Relaxed structures: Na(110) on N-ended Ti3AlN(111) (antiperovskite structure)

The metal film is strained to fit the substrate, and the learned potential PET-MAD placed it. DFT then relaxed the substrate's upper half and the film's two nearest planes, with the rest of the film rigid.

The interface (12 Al, 12 N, 28 Na and 36 Ti atoms), relaxed in r2SCAN+rVV10:
88
Lattice="5.8049 0 0 -2.9025 15.0816 0 0 0 30.1974" pbc="T T F"
Al 2.9 1.672 5.5
Al -0.003 6.699 5.5
Al 2.9 11.726 5.5
Ti -0.003 1.67 5.724
Ti 1.448 4.186 5.719
Ti 4.349 4.186 5.721
Ti 2.899 6.698 5.724
Ti -1.454 9.213 5.719
Ti 1.447 9.213 5.721
Ti -0.003 11.725 5.724
Ti -1.455 14.24 5.721
Ti 1.448 14.24 5.719
N -0.001 3.35 6.836
N 2.901 8.377 6.836
N -0.001 13.405 6.836
Ti 2.902 0.004 8.025
Al 5.804 -0.001 7.974
Ti 1.455 2.509 8.024
Ti 4.348 2.51 8.024
Ti -0.001 5.032 8.025
Al 2.901 5.026 7.974
Ti -1.447 7.536 8.024
Ti 1.446 7.537 8.024
Al -0.001 10.053 7.974
Ti 2.902 10.059 8.025
Ti -1.456 12.564 8.024
Ti 1.455 12.564 8.024
N 2.902 1.676 9.207
N 0 6.703 9.207
N 2.902 11.73 9.207
Ti 1.482 5.859 10.349
Ti 1.443 0.83 10.382
Ti 4.355 0.841 10.375
Al -0.001 3.35 10.402
Ti 2.912 3.357 10.375
Ti 4.377 5.855 10.4
Ti 0.007 8.383 10.384
Al 2.903 8.377 10.404
Ti -1.481 10.88 10.409
Ti 1.412 10.896 10.355
Al -0.013 13.406 10.404
Ti 2.874 13.415 10.374
N 5.783 0.007 11.606
N 2.92 5.025 11.604
N -0.019 10.056 11.615
Al 2.886 1.68 12.715
Ti 1.442 4.198 12.724
Al 0.013 6.701 12.72
Al 2.876 11.733 12.716
Ti -0.004 1.653 12.804
Ti 2.863 6.682 12.778
Ti -1.407 9.202 12.839
Ti 1.463 9.262 12.755
Ti 0.002 11.715 12.798
Ti -1.517 14.224 12.772
Ti 1.424 14.289 12.792
Ti 4.309 4.211 12.853
N 0.001 3.358 13.742
N 2.899 8.367 13.744
N -0.033 13.418 13.739
Na 4.211 6.9 15.531
Na 1.655 0.114 15.607
Na 4.392 2.386 15.566
Na 1.271 4.573 15.645
Na -1.455 10.984 15.611
Na 1.512 12.981 15.596
Na 1.411 8.739 15.705
Na 4.342 0.207 18.646
Na 4.303 4.565 18.632
Na 1.433 2.363 18.692
Na 1.398 6.684 18.739
Na -1.483 8.844 18.71
Na 1.427 10.98 18.705
Na -1.477 13.124 18.718
Na 1.406 0.222 21.721
Na 4.308 2.376 21.721
Na 1.406 4.531 21.721
Na 4.308 6.685 21.721
Na 1.406 8.84 21.721
Na -1.497 10.994 21.721
Na 1.406 13.149 21.721
Na 4.308 0.222 24.697
Na 1.406 2.376 24.697
Na 4.308 4.531 24.697
Na 1.406 6.685 24.697
Na -1.497 8.84 24.697
Na 1.406 10.994 24.697
Na -1.497 13.149 24.697

The strained film alone (28 Na atoms), relaxed in r2SCAN+rVV10:
28
Lattice="5.8049 0 0 -2.9025 15.0816 0 0 0 30.1974" pbc="T T F"
Na 4.348 2.377 15.723
Na 4.306 6.714 15.743
Na 1.471 0.201 15.761
Na 1.405 4.522 15.765
Na 1.442 8.805 15.77
Na -1.464 10.982 15.755
Na 1.454 13.115 15.753
Na 4.33 0.218 18.683
Na 1.424 2.368 18.707
Na 4.319 4.533 18.678
Na 1.414 6.678 18.719
Na -1.481 8.835 18.711
Na 1.424 10.984 18.709
Na -1.477 13.136 18.713
Na 1.406 0.222 21.721
Na 4.308 2.376 21.721
Na 1.406 4.531 21.721
Na 4.308 6.685 21.721
Na 1.406 8.84 21.721
Na -1.497 10.994 21.721
Na 1.406 13.149 21.721
Na 4.308 0.222 24.697
Na 1.406 2.376 24.697
Na 4.308 4.531 24.697
Na 1.406 6.685 24.697
Na -1.497 8.84 24.697
Na 1.406 10.994 24.697
Na -1.497 13.149 24.697

The substrate's slab alone (12 Al, 12 N and 36 Ti atoms), relaxed in r2SCAN+rVV10:
60
Lattice="5.8049 0 0 -2.9025 15.0816 0 0 0 30.1974" pbc="T T F"
Al 2.9 1.672 5.5
Al -0.003 6.699 5.5
Al 2.9 11.726 5.5
Ti -0.003 1.67 5.724
Ti 1.448 4.186 5.719
Ti 4.349 4.186 5.721
Ti 2.899 6.698 5.724
Ti -1.454 9.213 5.719
Ti 1.447 9.213 5.721
Ti -0.003 11.725 5.724
Ti -1.455 14.24 5.721
Ti 1.448 14.24 5.719
N -0.001 3.35 6.836
N 2.901 8.377 6.836
N -0.001 13.405 6.836
Ti 2.902 0.004 8.025
Al 5.804 -0.001 7.974
Ti 1.455 2.509 8.024
Ti 4.348 2.51 8.024
Ti -0.001 5.032 8.025
Al 2.901 5.026 7.974
Ti -1.447 7.536 8.024
Ti 1.446 7.537 8.024
Al -0.001 10.053 7.974
Ti 2.902 10.059 8.025
Ti -1.456 12.564 8.024
Ti 1.455 12.564 8.024
N 2.902 1.676 9.207
N 0 6.703 9.207
N 2.902 11.73 9.207
Ti 1.448 0.836 10.386
Ti 4.357 0.836 10.386
Al -0.001 3.351 10.419
Ti 2.903 3.355 10.386
Ti 1.454 5.863 10.386
Ti 4.351 5.863 10.386
Ti 0 8.382 10.386
Al 2.902 8.378 10.419
Ti -1.448 10.89 10.386
Ti 1.448 10.89 10.386
Al -0.001 13.405 10.419
Ti 2.903 13.41 10.386
N 0 0 11.61
N 2.902 5.027 11.61
N 0 10.054 11.61
Al 2.902 1.676 12.72
Al 0 6.703 12.72
Al 2.902 11.73 12.72
Ti 0 1.643 12.838
Ti 1.479 4.206 12.839
Ti 4.325 4.206 12.839
Ti 2.902 6.67 12.838
Ti -1.423 9.233 12.839
Ti 1.422 9.233 12.839
Ti 0 11.698 12.838
Ti -1.48 14.261 12.839
Ti 1.479 14.261 12.839
N 0 3.351 13.657
N 2.902 8.379 13.657
N 0 13.406 13.657

The strained film alone (28 Na atoms), relaxed in r2SCAN+rVV10:
28
Lattice="5.8049 0 0 -2.9025 15.0816 0 0 0 30.1974" pbc="T T F"
Na 1.413 0.228 15.554
Na 4.315 2.382 15.554
Na 1.413 4.537 15.554
Na 4.315 6.691 15.554
Na 1.413 8.846 15.554
Na -1.49 11 15.554
Na 1.413 13.155 15.554
Na 4.303 0.229 18.446
Na 1.4 2.383 18.446
Na 4.303 4.538 18.446
Na 1.4 6.692 18.446
Na -1.502 8.847 18.446
Na 1.4 11.001 18.446
Na -1.502 13.156 18.446
Na 1.404 0.229 21.414
Na 4.307 2.384 21.414
Na 1.404 4.538 21.414
Na 4.307 6.693 21.414
Na 1.404 8.847 21.414
Na -1.498 11.002 21.414
Na 1.404 13.156 21.414
Na 4.307 0.229 24.39
Na 1.404 2.384 24.39
Na 4.307 4.538 24.39
Na 1.404 6.693 24.39
Na -1.498 8.847 24.39
Na 1.404 11.002 24.39
Na -1.498 13.156 24.39
